Relaxed surfaces of FMg3O4HZn (P-3m1)

Miller indices refer to the conventional cell with roughly a = 3.0 Å, c = 47.4 Å. A slab's termination, or an adsorbate's site, needn't be the most stable one. Unless it was free, the lattice is the bulk crystal's, which may come from another functional.

A (0001) slab (4 F, 4 H, 12 Mg, 16 O and 4 Zn atoms), relaxed in r2SCAN+rVV10:
40
Lattice="2.9935 0 0 -1.4967 2.5924 0 0 0 59.693" pbc="T T F"
F 0 1.728 6.857
Mg 0 0 7.819
O 1.497 0.864 8.883
H 1.497 0.864 9.836
F 1.497 0.864 11.995
Mg 0 0 12.941
O 0 1.728 14.129
Zn 1.497 0.864 15.378
O 0 0 16.626
Mg 0 1.728 17.808
O 1.497 0.864 19.016
Mg 0 0 20.223
O 0 1.728 21.429
Mg 1.497 0.864 22.638
O 0 0 23.819
Zn 0 1.728 25.068
O 1.497 0.864 26.317
Mg 0 0 27.506
O 0 1.728 28.571
H 0 1.728 29.531
H 1.497 0.864 30.162
O 1.497 0.864 31.122
Mg 0 0 32.187
O 0 1.728 33.376
Zn 1.497 0.864 34.625
O 0 0 35.874
Mg 0 1.728 37.055
O 1.497 0.864 38.264
Mg 0 0 39.47
O 0 1.728 40.677
Mg 1.497 0.864 41.885
O 0 0 43.067
Zn 0 1.728 44.315
O 1.497 0.864 45.564
Mg 0 0 46.752
F 0 1.728 47.698
H 0 1.728 49.857
O 0 1.728 50.81
Mg 0 0 51.874
F 1.497 0.864 52.836

A (0001) slab (4 F, 4 H, 12 Mg, 16 O and 4 Zn atoms), relaxed in r2SCAN+rVV10:
40
Lattice="2.9935 0 0 -1.4967 2.5924 0 0 0 61.5593" pbc="T T F"
H 1.497 0.864 6.894
O 1.497 0.864 7.848
Mg 0 0 8.898
O 0 1.728 10.097
Zn 1.497 0.864 11.339
O 0 0 12.596
Mg 0 1.728 13.77
O 1.497 0.864 14.987
Mg 0 0 16.186
O 0 1.728 17.402
Mg 1.497 0.864 18.602
O 0 0 19.792
Zn 0 1.728 21.033
O 1.497 0.864 22.291
Mg 0 0 23.471
F 0 1.728 24.427
H 0 1.728 26.573
O 0 1.728 27.526
Mg 0 0 28.591
F 1.497 0.864 29.552
F 0 1.728 32.007
Mg 0 0 32.968
O 1.497 0.864 34.033
H 1.497 0.864 34.986
F 1.497 0.864 37.132
Mg 0 0 38.088
O 0 1.728 39.269
Zn 1.497 0.864 40.526
O 0 0 41.767
Mg 0 1.728 42.957
O 1.497 0.864 44.158
Mg 0 0 45.373
O 0 1.728 46.573
Mg 1.497 0.864 47.789
O 0 0 48.963
Zn 0 1.728 50.22
O 1.497 0.864 51.462
Mg 0 0 52.662
O 0 1.728 53.711
H 0 1.728 54.665

A (0001) slab (8 F, 8 H, 24 Mg, 32 O and 8 Zn atoms), relaxed in r2SCAN+rVV10 with the first 42 atoms held:
80
Lattice="2.9935 0 0 -1.4967 2.5924 0 0 0 107.5128" pbc="T T F"
H 0 1.728 29.556
H 1.497 0.864 30.137
O 1.497 0.864 31.092
Mg 0 0 32.149
O 0 1.728 33.328
Zn 1.497 0.864 34.567
O 0 0 35.801
Mg 0 1.728 36.969
O 1.497 0.864 38.16
Mg 0 0 39.351
O 0 1.728 40.541
Mg 1.497 0.864 41.732
O 0 0 42.9
Zn 0 1.728 44.134
O 1.497 0.864 45.374
Mg 0 0 46.554
F 0 1.728 47.49
H 0 1.728 49.57
O 0 1.728 50.518
Mg 0 0 51.58
F 1.497 0.864 52.533
F 0 1.728 54.98
Mg 0 0 55.933
O 1.497 0.864 56.995
H 1.497 0.864 57.942
F 1.497 0.864 60.022
Mg 0 0 60.959
O 0 1.728 62.139
Zn 1.497 0.864 63.378
O 0 0 64.613
Mg 0 1.728 65.781
O 1.497 0.864 66.972
Mg 0 0 68.162
O 0 1.728 69.352
Mg 1.497 0.864 70.544
O 0 0 71.711
Zn 0 1.728 72.946
O 1.497 0.864 74.185
Mg 0 0 75.363
O 0 1.728 76.421
H 0 1.728 77.376
H 1.497 0.864 77.957
F 0 1.728 6.879
Mg 0 0 7.841
O 1.497 0.864 8.905
H 1.497 0.864 9.857
F 1.497 0.864 12.019
Mg 0 0 12.965
O 0 1.728 14.153
Zn 1.497 0.864 15.402
O 0 0 16.651
Mg 0 1.728 17.832
O 1.497 0.864 19.04
Mg 0 0 20.247
O 0 1.728 21.454
Mg 1.497 0.864 22.662
O 0 0 23.843
Zn 0 1.728 25.091
O 1.497 0.864 26.341
Mg 0 0 27.529
O 0 1.728 28.596
O 1.497 0.864 78.917
Mg 0 0 79.984
O 0 1.728 81.172
Zn 1.497 0.864 82.422
O 0 0 83.67
Mg 0 1.728 84.851
O 1.497 0.864 86.059
Mg 0 0 87.266
O 0 1.728 88.473
Mg 1.497 0.864 89.681
O 0 0 90.862
Zn 0 1.728 92.11
O 1.497 0.864 93.36
Mg 0 0 94.548
F 0 1.728 95.494
H 0 1.728 97.655
O 0 1.728 98.608
Mg 0 0 99.672
F 1.497 0.864 100.634
